Relaxed point defects in KBa3MgTa3N8 (P21/c)

Each is one defect in a periodic cell, named by the atoms that it adds and removes. Nearby atoms may have rearranged, and its site needn't be the most stable one. Unless it was free, the lattice is the bulk crystal's, which may come from another functional.

N in place of one Ta atom (Ba24K8Mg8N65Ta23, charge +4), loosely relaxed in r2SCAN:
128
Lattice="11.8548 0 -0.0008 0 11.9948 0 -0.2337 0 16.4497" pbc="T T T"
N 3.497 3.963 0.407
N 5.481 8.837 0.462
N 11.414 8.655 0.617
Ba 10.349 11.056 0.687
Ba 4.421 11.209 0.701
Ta 1.378 8.893 1.096
Ta 7.234 8.968 1.146
Mg 1.565 3.48 1.233
Ba 10.39 6.213 1.168
N 1.667 10.88 1.248
N 7.575 10.957 1.271
Ba 4.317 6.646 1.419
Mg 7.854 3.678 1.503
N 6.601 5.127 1.937
N 0.746 5.026 2.149
N 1.827 1.77 2.245
N 7.579 1.86 2.257
Ba 10.739 2.821 2.686
Ta 1.374 0.023 2.829
N 1.858 7.922 2.759
Ta 7.253 0.087 2.868
Ba 4.78 2.969 2.911
N 7.298 8.035 2.901
N 11.279 0.019 3.111
N 5.32 0.065 3.163
Ta 7.4 6.135 3.359
Ta 1.565 6.118 3.458
K 9.945 9.046 3.47
N 9.26 5.503 3.639
K 4.223 9.14 3.614
N 3.35 5.379 3.864
N 2.402 11.46 4.424
N 8.327 11.603 4.446
Ta 4.246 0.089 4.819
Ta 10.224 0.101 4.787
K 1.683 3.011 4.849
K 7.727 2.988 4.96
N 6.394 5.879 5.015
N 0.409 6.218 5.039
N 10.352 1.978 5.273
Ta 10.311 6.055 5.295
N 4.227 1.949 5.382
Ta 4.46 5.956 5.413
Ba 1.087 8.966 5.577
Ba 6.995 8.797 5.728
N 4.115 7.705 5.998
N 9.79 7.733 5.953
N 5.021 10.96 6.111
N 10.955 10.977 6.109
N 10.096 4.851 6.823
Ba 1.413 0.258 7.024
Ta 10.495 2.892 7.038
N 4.162 4.828 6.985
Ba 7.293 0.17 7.083
Ta 4.511 2.858 7.129
Mg 4.119 9.429 7.119
Mg 10.042 9.452 7.11
Ba 1.416 5.234 7.504
N 0.424 2.797 7.631
Ba 7.378 5.123 7.563
N 6.313 2.735 7.669
N 2.319 9.813 7.962
N 8.283 9.78 8.104
N 9.381 2.117 8.379
N 3.44 2.079 8.499
N 11.306 9.15 8.736
N 5.361 9.162 8.757
Ba 10.111 6.84 8.896
Ba 4.279 6.775 8.97
Mg 1.621 2.488 9.292
Mg 7.601 2.45 9.273
Ta 1.234 9.061 9.341
Ta 7.112 9.061 9.432
Ba 4.31 11.628 9.377
Ba 10.295 11.701 9.366
N 1.628 7.114 9.608
N 7.425 7.092 9.652
N 6.696 0.895 10.227
N 0.72 0.949 10.3
N 1.472 4.203 10.414
N 7.599 4.172 10.435
Ba 4.766 2.94 10.721
Ba 10.64 3.087 10.723
Ta 1.199 5.917 11.091
Ta 7.147 5.852 11.137
N 1.492 10.01 11.087
N 7.227 9.967 11.216
N 5.177 5.717 11.427
N 11.101 6.031 11.372
K 9.884 8.925 11.619
Ta 1.5 11.868 11.62
Ta 7.41 11.86 11.621
K 4.075 8.936 11.726
N 9.301 0.363 11.941
N 3.404 0.468 11.918
N 2.309 6.158 12.764
N 8.163 6.257 12.797
K 7.729 2.93 12.894
K 1.521 2.994 12.963
Ta 10.075 5.81 13.029
Ta 4.174 5.724 13.075
N 6.387 0.175 13.314
N 0.442 11.942 13.293
Ta 4.453 0.126 13.507
N 10.311 3.924 13.504
N 4.333 3.626 13.587
Ta 10.345 11.917 13.563
Ba 0.887 9.109 13.756
Ba 6.945 9.209 13.904
N 4.877 7.04 14.198
N 9.969 10.186 14.214
N 4.017 10.486 14.319
N 10.811 6.929 14.362
N 4.289 2.941 14.655
N 4.138 1.688 14.895
N 10.015 1.116 15.108
Ta 10.337 3.075 15.27
Ba 1.115 5.847 15.28
Mg 4.003 8.582 15.262
Ba 7.082 5.884 15.417
Mg 9.962 8.458 15.368
Ba 1.352 0.85 15.72
Ba 7.384 1.066 15.873
N 0.236 3.253 15.994
N 2.213 8.199 16.124
N 4.191 4.174 16.192
N 8.149 8.184 16.28
N 8.901 3.714 16.426

N in place of one Ta atom (Ba24K8Mg8N65Ta23, charge -2), loosely relaxed in r2SCAN:
128
Lattice="11.8548 0 -0.0008 0 11.9948 0 -0.2337 0 16.4497" pbc="T T T"
N 5.726 3.621 0.074
N 9.153 3.807 0.307
N 3.437 3.882 0.253
N 5.444 8.588 0.627
N 11.257 8.728 0.559
Ba 4.221 10.896 0.604
Ba 10.214 11.213 0.677
Ta 7.279 8.803 0.965
N 7.509 10.817 1.104
Mg 1.623 3.598 1.152
Ba 10.142 6.322 1.206
Ta 1.167 8.895 1.2
Mg 7.41 3.56 1.307
Ba 4.712 6.08 1.255
N 1.471 10.883 1.335
N 7.365 1.681 2.126
N 1.81 1.809 2.185
N 0.697 5.047 2.193
Ba 4.617 2.63 2.44
N 6.674 4.86 2.629
N 7.789 7.821 2.62
Ba 10.606 3.042 2.684
Ta 7.151 11.898 2.7
Ta 1.288 0.128 2.852
N 1.272 8.058 3.007
N 11.203 0.326 3.128
N 5.235 11.727 3.124
K 3.944 8.987 3.382
Ta 1.514 6.173 3.464
K 10.178 9.005 3.51
Ta 7.572 6.149 3.612
N 3.432 5.736 3.719
N 9.375 5.387 3.95
N 8.312 11.412 4.244
N 2.333 11.663 4.491
Ta 10.104 0.095 4.744
K 7.415 2.985 4.675
Ta 4.249 0.117 4.781
K 1.815 3.011 4.803
N 4.522 2.013 5.177
N 0.573 5.963 5.181
N 6.421 6.466 5.189
Ta 4.469 6.183 5.355
Ta 10.475 5.954 5.485
Ba 6.953 9.132 5.524
N 9.833 1.848 5.559
Ba 1.061 8.76 5.78
N 10.931 10.879 5.932
N 10.044 7.689 6.043
N 3.884 7.842 6.022
N 4.992 11.091 6.17
N 4.247 4.891 6.828
Ba 7.403 0.398 6.894
Ta 4.598 2.906 6.952
N 10.155 4.812 7.048
Ba 1.249 0.078 7.085
Mg 10.033 9.443 7.102
Mg 4.1 9.571 7.145
Ta 10.407 2.831 7.201
N 0.406 2.631 7.507
Ba 7.379 5.244 7.487
N 6.36 2.76 7.618
Ba 1.55 5.01 7.583
N 8.237 10.006 7.838
N 3.41 2.116 8.209
N 2.367 9.766 8.213
N 9.456 2.145 8.715
N 11.26 9.174 8.749
N 5.4 9.311 8.718
Ba 4.183 7.008 8.862
Ba 10.294 6.694 9.069
Mg 1.643 2.361 9.184
Ta 7.21 9.185 9.229
Mg 7.559 2.571 9.329
N 7.645 7.244 9.384
Ba 4.417 11.84 9.367
Ta 1.139 9.052 9.493
Ba 10.117 11.618 9.539
N 1.512 7.09 9.71
N 0.756 0.822 10.14
N 7.233 4.421 10.217
N 1.759 4.085 10.277
N 6.614 1.097 10.433
Ba 4.694 3.236 10.627
Ta 7.123 6.17 10.944
N 7.586 10.111 10.933
Ba 10.906 2.822 11.12
Ta 1.331 5.707 11.132
N 5.297 6.787 11.299
N 1.164 9.968 11.265
N 11.245 5.565 11.424
K 3.86 9.118 11.496
Ta 1.414 11.88 11.64
Ta 7.381 11.887 11.686
K 10.011 8.977 11.765
N 3.303 0.301 11.963
N 9.22 0.522 12.062
N 8.357 6.579 12.45
K 7.591 2.977 12.595
N 2.402 5.903 12.758
Ta 4.421 5.963 12.892
N 5.282 4.31 13.022
Ta 10.106 5.867 12.995
N 0.347 0.293 13.256
N 6.32 11.717 13.324
Ta 4.34 11.702 13.606
Ta 10.287 0.056 13.657
K 3.023 2.969 13.686
N 9.811 4.097 13.75
Ba 6.754 8.893 13.659
Ba 0.955 9.269 13.987
N 10.939 7.076 14.19
N 3.885 9.939 14.154
N 10.092 10.282 14.259
N 4.968 6.869 14.459
Ba 7.118 5.41 14.941
N 4.075 0.745 15.154
N 9.829 1.179 15.203
Ba 1.241 5.776 15.224
Mg 9.897 8.487 15.263
Ta 10.146 3.132 15.433
Mg 3.98 8.312 15.399
Ba 6.834 1.133 15.678
Ba 1.372 1.02 15.767
N 4.284 3.593 15.958
N 8.035 8.024 15.97
N 0.068 3.334 16.051
N 2.146 8.17 16.356

N in place of one Ta atom (Ba24K8Mg8N65Ta23, charge -4, atomic moments summing to 1.2 μB), loosely relaxed in r2SCAN:
128
Lattice="11.8548 0 -0.0008 0 11.9948 0 -0.2337 0 16.4497" pbc="T T T"
N 9.346 3.794 0.53
N 11.304 8.489 0.466
N 5.407 8.708 0.626
N 1.462 10.619 0.698
Ba 10.434 11.12 0.713
Ba 4.178 11.185 0.77
Mg 1.672 3.861 0.957
Ta 1.253 8.745 1.039
Ta 7.244 8.864 1.038
Ba 4.445 6.175 1.1
Mg 7.462 3.439 1.25
Ba 10.16 6.28 1.332
N 7.606 10.812 1.262
N 2.75 1.29 1.933
N 0.812 5.334 1.987
N 1.878 2.191 2.167
N 7.064 1.671 2.257
N 6.64 4.967 2.307
N 7.735 7.896 2.709
N 10.731 0.467 2.944
Ba 4.568 2.986 2.911
Ba 10.963 3.065 2.877
Ta 7.113 11.866 2.868
N 1.443 8.196 3.011
K 1.323 11.501 3.321
Ta 1.551 6.288 3.424
K 4.104 8.894 3.402
N 5.299 11.369 3.375
Ta 7.489 6.14 3.502
K 10.223 9.022 3.492
N 3.458 5.799 3.723
N 9.28 5.406 3.938
N 8.196 11.475 4.478
Ta 10.048 0.156 4.657
K 7.574 2.989 4.663
N 0.473 6.015 5.062
N 6.415 6.315 5.137
Ta 4.467 11.912 5.115
N 4.472 1.911 5.354
Ta 4.474 6.17 5.388
N 2.866 10.926 5.426
Ta 10.401 6.001 5.453
N 9.944 1.91 5.586
Ba 7.04 9.103 5.603
N 11.114 10.859 5.629
Ba 1.187 8.762 5.848
N 9.986 7.734 6.043
N 3.981 7.832 6.114
N 5.488 11.151 6.494
N 4.264 4.878 6.852
Mg 10.131 9.603 6.926
Ba 7.605 0.472 7.037
Mg 4.061 9.746 7
Ba 1.204 0.105 7.126
Ta 4.561 2.886 7.054
N 10.157 4.874 7.051
Ta 10.395 2.88 7.235
Ba 1.522 4.92 7.385
Ba 7.347 5.22 7.488
N 0.346 2.664 7.69
N 6.323 2.816 7.763
N 8.394 9.925 7.959
N 3.395 2.192 8.403
N 11.428 9.421 8.53
N 2.576 9.793 8.47
N 9.383 2.143 8.698
N 5.48 9.305 8.723
Ba 4.122 7.126 8.822
Ba 10.239 6.96 8.873
Mg 1.595 2.41 9.311
Ta 7.25 9.164 9.295
Ba 4.495 11.795 9.333
Mg 7.539 2.564 9.426
N 7.546 7.181 9.441
N 1.36 7.098 9.533
Ta 1.159 9.11 9.502
Ba 10.14 11.617 9.594
N 0.664 0.898 10.284
N 1.661 4.132 10.442
N 6.591 1.125 10.523
N 7.452 4.31 10.484
Ba 4.653 3.253 10.653
Ba 10.627 2.966 10.961
Ta 1.173 5.844 11.044
Ta 7.094 6.079 10.994
N 7.571 10.144 11.006
N 11.077 5.692 11.323
N 5.139 6.17 11.267
N 1.038 9.956 11.315
K 3.764 8.988 11.695
Ta 1.378 11.851 11.672
Ta 7.39 11.936 11.743
K 10.064 9.003 11.826
N 3.305 0.249 11.924
N 9.211 0.619 12.115
N 2.257 6.299 12.641
N 8.137 6.651 12.567
Ta 9.944 5.944 12.928
K 7.352 2.98 12.975
Ta 4.17 5.88 12.958
K 1.781 2.957 13.054
N 0.388 0.263 13.331
N 4.442 3.994 13.396
N 6.29 11.81 13.367
Ta 4.326 11.885 13.589
Ta 10.301 0.104 13.684
Ba 6.785 9.003 13.723
N 9.698 4.253 13.876
N 10.791 7.217 13.994
Ba 0.95 9.419 14.17
N 4.917 6.99 14.284
N 3.883 10.187 14.269
N 10.01 10.333 14.26
N 4.009 1.18 15.027
Ba 1.024 5.882 15.103
N 9.893 1.208 15.238
Ta 4.406 3.144 15.207
Ba 7.235 5.647 15.152
Mg 9.861 8.502 15.273
Mg 3.983 8.443 15.398
Ta 10.142 3.182 15.5
Ba 7.192 0.82 15.858
Ba 1.315 1.05 15.899
N 6.142 3.295 15.922
N 0.097 3.421 15.929
N 8.004 8.124 16.014
N 2.217 7.879 16.236
N 3.144 3.996 16.343

N in place of one Ta atom (Ba24K8Mg8N65Ta23, charge +1, atomic moments summing to 0.7 μB), loosely relaxed in r2SCAN:
128
Lattice="11.8548 0 -0.0008 0 11.9948 0 -0.2337 0 16.4497" pbc="T T T"
N 5.658 8.434 0.091
N 3.519 3.95 0.199
N 9.407 3.864 0.218
N 11.456 8.796 0.523
Ba 4.397 10.927 0.56
Ba 10.278 11.129 0.714
Ta 7.264 8.795 1.032
Mg 1.703 3.586 1.133
Mg 7.586 3.575 1.083
Ba 10.465 6.234 1.146
Ta 1.37 8.928 1.131
N 7.451 10.802 1.148
Ba 4.395 6.298 1.336
N 1.683 10.898 1.306
N 7.533 1.715 2.097
N 1.792 1.805 2.207
N 6.637 4.942 2.218
N 0.778 4.986 2.255
Ba 4.726 2.8 2.517
Ba 10.651 2.948 2.679
Ta 7.19 11.962 2.736
Ta 1.359 0.085 2.844
N 7.266 7.957 2.834
N 1.613 7.981 2.866
N 5.253 11.936 3.067
N 11.262 0.115 3.159
Ta 7.46 6.104 3.447
K 9.933 8.978 3.431
Ta 1.56 6.141 3.513
K 4.112 9.043 3.595
N 9.36 5.593 3.74
N 3.409 5.529 3.875
N 8.3 11.464 4.311
N 2.376 11.569 4.473
K 7.47 2.998 4.738
Ta 4.265 0.101 4.77
Ta 10.12 0.114 4.773
K 1.791 3.043 4.757
N 6.475 6.021 5.146
N 0.463 6.163 5.149
N 4.367 1.975 5.296
N 9.995 1.962 5.386
Ta 4.523 6.01 5.446
Ta 10.363 6.072 5.398
Ba 0.984 8.951 5.614
Ba 6.999 8.857 5.655
N 9.902 7.785 6.01
N 4.144 7.732 6.104
N 5.036 10.972 6.074
N 10.858 11.021 6.133
N 10.086 4.878 6.946
Ba 7.321 0.24 6.999
Ba 1.365 0.25 6.982
N 4.214 4.826 6.979
Ta 4.533 2.845 7.084
Ta 10.378 2.895 7.109
Mg 4.104 9.513 7.159
Mg 10.005 9.479 7.167
Ba 1.454 5.139 7.503
N 0.343 2.733 7.596
Ba 7.368 5.111 7.629
N 6.323 2.705 7.658
N 2.251 9.84 7.956
N 8.205 9.792 8.067
N 3.393 2.072 8.407
N 9.327 2.204 8.554
N 11.246 9.179 8.83
Ba 4.285 6.842 8.937
N 5.273 9.285 8.871
Ba 10.087 6.844 9.011
Mg 1.586 2.443 9.242
Mg 7.472 2.488 9.374
Ta 1.206 9.082 9.36
Ta 7.06 9.111 9.444
Ba 10.224 11.725 9.424
N 1.603 7.115 9.545
Ba 4.293 11.741 9.481
N 7.218 7.124 9.683
N 0.672 0.973 10.33
N 6.58 0.963 10.349
N 1.666 4.202 10.325
N 7.31 4.238 10.511
Ba 10.627 3.055 10.839
Ba 4.578 3.138 10.894
Ta 1.373 5.886 11.042
N 1.492 10.01 11.107
N 7.375 10.025 11.189
Ta 6.961 5.94 11.253
N 11.269 5.915 11.396
K 4.037 8.773 11.73
K 9.952 8.974 11.689
Ta 1.461 11.882 11.652
Ta 7.393 11.912 11.673
N 5.057 5.836 11.844
N 3.306 0.544 12.002
N 9.26 0.527 12.018
N 2.73 6.181 12.515
N 8.249 6.411 12.668
K 1.554 2.952 12.974
K 7.6 3.006 13.006
N 4.066 5.76 12.965
Ta 10.155 5.872 13.017
N 6.336 0.018 13.332
N 0.395 11.951 13.314
N 4.043 4.392 13.529
Ta 4.379 0.02 13.578
N 10.173 4.009 13.554
Ta 10.303 11.986 13.62
Ba 0.938 9.217 13.896
Ba 7.009 9.317 13.931
N 4.332 6.702 13.988
N 9.872 10.241 14.227
N 3.999 10.253 14.189
N 10.977 7.001 14.284
N 4.06 1.286 15.053
Ba 1.556 5.746 15.101
Mg 3.973 8.386 15.131
N 10.044 1.165 15.174
Ta 4.355 3.3 15.214
Ba 7.045 5.91 15.194
Ta 10.352 3.148 15.332
Mg 10.033 8.472 15.33
Ba 1.379 0.944 15.795
Ba 7.258 1.019 15.751
N 6.134 3.433 15.811
N 0.28 3.345 15.912
N 2.282 8.234 16.208
N 8.324 8.06 16.311

N in place of one Ta atom (Ba24K8Mg8N65Ta23, charge +3, atomic moments summing to 0.6 μB), loosely relaxed in r2SCAN:
128
Lattice="11.8548 0 -0.0008 0 11.9948 0 -0.2337 0 16.4497" pbc="T T T"
N 3.397 3.586 0.333
N 5.417 8.786 0.548
N 11.384 8.641 0.619
Ba 10.308 11.043 0.666
Ba 4.395 11.2 0.734
Ta 1.358 8.884 1.048
Ba 10.424 6.159 1.138
Ba 4.24 6.431 1.239
Ta 7.2 8.95 1.161
N 1.637 10.873 1.22
Mg 1.581 3.483 1.273
N 7.525 10.945 1.274
Mg 7.821 3.684 1.487
N 6.595 5.156 1.917
N 1.675 1.737 2.298
N 7.6 1.857 2.251
N 0.709 4.977 2.251
Ba 10.735 2.747 2.647
N 1.84 7.896 2.695
Ba 4.719 2.953 2.821
Ta 1.324 11.958 2.838
Ta 7.25 0.089 2.869
N 7.361 8.057 2.929
N 11.234 11.9 3.137
N 5.318 0.096 3.152
Ta 7.408 6.154 3.346
K 9.996 9.002 3.444
Ta 1.567 6.125 3.472
K 4.238 9.053 3.531
N 9.269 5.525 3.646
N 3.36 5.379 3.846
N 2.403 11.418 4.408
N 8.303 11.59 4.464
Ta 4.235 0.078 4.8
Ta 10.204 0.072 4.813
K 1.65 3.022 4.834
K 7.726 2.985 4.935
N 6.401 5.929 5.009
N 0.433 6.271 5.073
N 10.367 1.957 5.274
Ta 10.334 6.067 5.301
N 4.173 1.936 5.378
Ta 4.465 5.964 5.395
Ba 1.105 8.978 5.586
Ba 7.025 8.822 5.707
N 4.078 7.703 5.99
N 9.784 7.726 5.983
N 5.027 10.962 6.093
N 10.949 10.975 6.154
N 10.12 4.842 6.813
Ba 1.441 0.266 7.001
Ta 10.524 2.884 7.033
N 4.168 4.824 6.965
Ba 7.274 0.162 7.108
Ta 4.523 2.854 7.112
Mg 4.129 9.439 7.104
Mg 10.056 9.438 7.148
Ba 7.395 5.149 7.534
Ba 1.428 5.232 7.518
N 6.343 2.747 7.609
N 0.458 2.785 7.619
N 2.335 9.817 7.976
N 8.308 9.807 8.137
N 9.422 2.129 8.393
N 3.487 2.075 8.517
N 5.382 9.177 8.734
N 11.33 9.136 8.781
Ba 10.152 6.815 8.919
Ba 4.305 6.794 8.953
Mg 7.62 2.468 9.241
Mg 1.654 2.479 9.293
Ta 1.268 9.069 9.371
Ta 7.121 9.08 9.44
Ba 4.283 11.618 9.443
Ba 10.328 11.71 9.351
N 1.681 7.124 9.643
N 7.468 7.115 9.648
N 6.717 0.9 10.183
N 0.751 0.954 10.327
N 1.488 4.195 10.403
N 7.582 4.184 10.405
Ba 4.816 2.967 10.749
Ba 10.672 3.055 10.77
Ta 1.238 5.903 11.108
Ta 7.159 5.869 11.123
N 1.584 10.035 11.103
N 7.185 9.987 11.231
N 5.191 5.775 11.414
N 11.146 6.052 11.4
K 9.815 8.911 11.632
Ta 7.412 11.886 11.604
Ta 1.522 11.889 11.668
K 4.142 8.972 11.776
N 9.316 0.338 11.922
N 3.396 0.552 11.995
N 2.342 6.083 12.785
N 8.188 6.238 12.778
K 7.687 2.981 12.922
K 1.708 3.005 12.969
Ta 10.098 5.795 13.04
Ta 4.238 5.762 13.098
N 6.403 0.269 13.281
N 0.436 11.938 13.323
N 10.334 3.905 13.491
Ta 4.484 0.254 13.576
N 4.629 3.733 13.628
Ta 10.335 11.907 13.566
Ba 0.835 9.069 13.75
Ba 6.914 9.325 13.954
N 4.904 7.15 14.171
N 9.967 10.167 14.208
N 10.802 6.887 14.41
N 4.12 10.595 14.411
N 4.241 3.102 14.731
N 4.125 1.795 14.932
N 9.971 1.097 15.107
Ta 10.27 3.058 15.264
Ba 1.166 5.758 15.262
Mg 3.994 8.634 15.287
Ba 7.086 5.901 15.383
Mg 9.934 8.435 15.374
Ba 1.378 0.939 15.773
N 3.806 4.076 15.819
Ba 7.342 1.098 15.874
N 2.162 8.191 16.043
N 0.089 3.283 16.121
N 8.774 3.695 16.337
N 8.107 8.202 16.268

N in place of one Ta atom (Ba24K8Mg8N65Ta23, charge -1, atomic moments summing to 0.7 μB), loosely relaxed in r2SCAN:
128
Lattice="11.8548 0 -0.0008 0 11.9948 0 -0.2337 0 16.4497" pbc="T T T"
N 5.771 3.526 -0.001
N 3.444 3.827 0.153
N 9.2 3.82 0.295
N 11.272 8.729 0.547
Ba 4.225 10.952 0.628
N 5.44 8.631 0.655
Ba 10.23 11.206 0.68
Ta 7.281 8.84 0.981
Mg 1.586 3.539 1.131
N 7.504 10.854 1.112
Ba 4.64 6.187 1.189
Ba 10.168 6.344 1.227
Ta 1.177 8.891 1.205
Mg 7.501 3.562 1.324
N 1.477 10.877 1.355
N 0.72 5.044 2.12
N 7.383 1.722 2.164
N 1.863 1.81 2.189
N 6.629 4.918 2.488
Ba 4.645 2.731 2.563
N 7.782 7.862 2.643
Ba 10.626 3.033 2.706
Ta 7.166 11.931 2.723
Ta 1.311 0.133 2.859
N 1.278 8.032 3.001
N 11.225 0.339 3.124
N 5.247 11.782 3.129
Ta 1.511 6.144 3.435
K 3.93 9.017 3.399
K 10.176 9.009 3.516
Ta 7.542 6.153 3.555
N 3.429 5.702 3.696
N 9.33 5.379 3.916
N 8.328 11.415 4.247
N 2.339 11.648 4.497
Ta 10.122 0.095 4.739
K 7.473 3.018 4.714
Ta 4.25 0.117 4.791
K 1.776 2.991 4.847
N 0.543 5.904 5.131
N 6.413 6.419 5.143
N 4.502 2.018 5.183
Ta 4.46 6.168 5.34
N 9.872 1.851 5.549
Ta 10.448 5.94 5.457
Ba 6.958 9.106 5.517
Ba 1.056 8.746 5.77
N 10.943 10.875 5.925
N 10.063 7.683 6.022
N 3.89 7.829 6.006
N 5.002 11.078 6.165
N 4.241 4.889 6.82
Ba 7.413 0.387 6.897
Ta 4.598 2.908 6.963
N 10.12 4.809 7.025
Ba 1.253 0.083 7.1
Mg 10.035 9.441 7.093
Mg 4.103 9.553 7.14
Ta 10.408 2.836 7.206
N 0.404 2.655 7.528
Ba 7.362 5.249 7.496
N 6.364 2.762 7.614
Ba 1.538 5.036 7.584
N 8.238 9.985 7.837
N 3.414 2.123 8.226
N 2.37 9.765 8.201
N 9.447 2.145 8.71
N 11.271 9.168 8.734
N 5.398 9.293 8.718
Ba 4.203 6.984 8.883
Ba 10.295 6.697 9.037
Mg 1.648 2.378 9.197
Ta 7.207 9.175 9.233
Mg 7.553 2.568 9.333
N 7.635 7.234 9.404
Ba 4.414 11.839 9.352
Ta 1.147 9.053 9.486
Ba 10.123 11.614 9.528
N 1.525 7.091 9.714
N 0.754 0.831 10.132
N 7.202 4.408 10.245
N 1.762 4.089 10.316
N 6.61 1.09 10.432
Ba 4.69 3.214 10.669
N 7.564 10.102 10.946
Ta 7.114 6.161 10.964
Ba 10.896 2.835 11.108
Ta 1.326 5.722 11.142
N 1.177 9.971 11.257
N 11.232 5.591 11.407
N 5.294 6.751 11.369
K 3.875 9.118 11.5
Ta 1.42 11.886 11.624
Ta 7.383 11.886 11.684
K 9.993 8.965 11.759
N 3.309 0.323 11.952
N 9.222 0.516 12.052
N 8.338 6.552 12.487
K 7.556 2.978 12.633
N 2.369 5.928 12.791
Ta 4.389 5.947 12.965
Ta 10.1 5.853 12.984
N 5.175 4.261 13.112
N 0.348 0.3 13.239
N 6.33 11.729 13.33
Ta 10.29 0.054 13.644
K 2.835 2.95 13.6
Ta 4.348 11.741 13.597
N 9.825 4.077 13.736
Ba 6.734 8.909 13.652
Ba 0.959 9.239 13.957
N 10.918 7.056 14.2
N 3.897 9.978 14.161
N 10.115 10.276 14.247
N 4.938 6.84 14.553
Ba 7.171 5.479 14.952
N 4.081 0.792 15.144
N 9.829 1.17 15.197
Ba 1.19 5.813 15.245
Mg 9.893 8.491 15.259
Ta 10.176 3.115 15.416
Mg 3.976 8.363 15.4
Ba 1.38 0.938 15.743
Ba 6.908 1.063 15.675
N 0.13 3.289 15.974
N 8.027 8.052 15.983
N 4.336 3.555 16.071
N 2.161 8.168 16.369

N in place of one Ta atom (Ba24K8Mg8N65Ta23, charge -3, atomic moments summing to 0.6 μB), loosely relaxed in r2SCAN:
128
Lattice="11.8548 0 -0.0008 0 11.9948 0 -0.2337 0 16.4497" pbc="T T T"
N 3.49 3.811 0.16
N 11.332 8.523 0.439
N 9.429 3.846 0.509
N 5.417 8.698 0.607
N 1.494 10.67 0.738
Ba 4.2 11.099 0.729
Ba 10.444 11.155 0.719
Mg 1.644 3.85 0.93
Ta 1.27 8.776 1.033
Ta 7.252 8.854 1.035
Mg 7.549 3.446 1.201
Ba 4.421 6.188 1.151
Ba 10.166 6.332 1.339
N 7.605 10.803 1.258
N 0.807 5.281 2.009
N 2.502 1.241 2.119
N 7.179 1.696 2.246
N 1.681 2.108 2.267
N 6.65 4.929 2.281
N 7.722 7.875 2.702
Ba 4.728 2.9 2.791
Ta 7.125 11.887 2.846
N 10.756 0.509 2.949
Ba 10.836 3.125 2.932
N 1.436 8.185 2.987
N 5.251 11.539 3.276
Ta 1.543 6.278 3.428
K 4.111 8.933 3.438
K 1.223 11.28 3.406
Ta 7.483 6.115 3.488
K 10.185 9.03 3.503
N 3.445 5.8 3.732
N 9.277 5.415 3.939
N 8.202 11.451 4.445
Ta 10.043 0.167 4.648
K 7.541 2.998 4.727
N 0.47 6.022 5.066
N 6.415 6.276 5.122
Ta 4.456 11.947 5.08
N 4.441 1.94 5.337
Ta 4.475 6.161 5.391
N 2.875 10.934 5.413
Ta 10.396 6.012 5.459
N 9.911 1.913 5.589
Ba 7.068 9.058 5.628
N 11.117 10.871 5.61
Ba 1.199 8.741 5.893
N 9.988 7.748 6.04
N 4.012 7.838 6.107
N 5.517 11.139 6.4
N 4.26 4.891 6.871
Mg 10.145 9.62 6.92
Ba 7.602 0.449 7.038
Mg 4.084 9.767 6.978
Ba 1.22 0.128 7.11
Ta 4.544 2.895 7.051
N 10.149 4.887 7.053
Ta 10.379 2.887 7.235
Ba 1.512 4.919 7.395
Ba 7.338 5.203 7.503
N 0.326 2.664 7.698
N 6.308 2.798 7.751
N 8.414 9.904 7.968
N 3.379 2.201 8.403
N 2.587 9.796 8.446
N 11.445 9.441 8.517
N 9.364 2.155 8.692
N 5.489 9.349 8.707
Ba 4.144 7.141 8.819
Ba 10.217 6.995 8.866
Mg 1.581 2.424 9.318
Ta 7.248 9.169 9.299
Ba 4.481 11.808 9.34
Mg 7.517 2.554 9.422
N 7.492 7.176 9.444
N 1.368 7.112 9.52
Ta 1.174 9.123 9.49
Ba 10.158 11.639 9.59
N 0.661 0.919 10.308
N 1.644 4.156 10.444
N 6.583 1.115 10.524
N 7.454 4.301 10.483
Ba 4.625 3.237 10.682
Ba 10.604 3.003 10.938
Ta 1.164 5.873 11.037
Ta 7.075 6.061 10.998
N 7.584 10.138 11.013
N 11.063 5.735 11.305
N 5.117 6.1 11.278
N 1.065 9.972 11.305
K 3.779 8.983 11.691
Ta 1.392 11.864 11.679
Ta 7.399 11.932 11.737
K 10.076 9.018 11.811
N 3.314 0.29 11.943
N 9.215 0.633 12.113
N 2.234 6.341 12.649
N 8.124 6.638 12.572
Ta 9.941 5.957 12.916
K 1.723 2.992 13.036
K 7.372 2.98 12.978
Ta 4.136 5.876 12.97
N 0.4 0.232 13.347
N 6.302 11.791 13.362
N 4.326 4.001 13.495
Ta 4.346 11.88 13.591
Ta 10.306 0.111 13.677
Ba 6.806 9.004 13.713
N 9.739 4.252 13.852
N 10.787 7.231 13.989
Ba 0.946 9.4 14.126
N 4.923 6.989 14.267
N 3.884 10.182 14.259
N 9.985 10.349 14.257
N 4.067 1.139 15.077
Ba 7.228 5.661 15.146
Ba 0.99 5.932 15.091
N 9.918 1.228 15.231
Ta 4.432 3.1 15.279
Mg 9.863 8.522 15.267
Mg 3.995 8.424 15.374
Ta 10.196 3.195 15.475
Ba 7.223 0.777 15.821
Ba 1.352 1.014 15.809
N 0.182 3.4 15.842
N 6.21 3.25 15.881
N 8.024 8.116 16.024
N 2.232 7.901 16.24
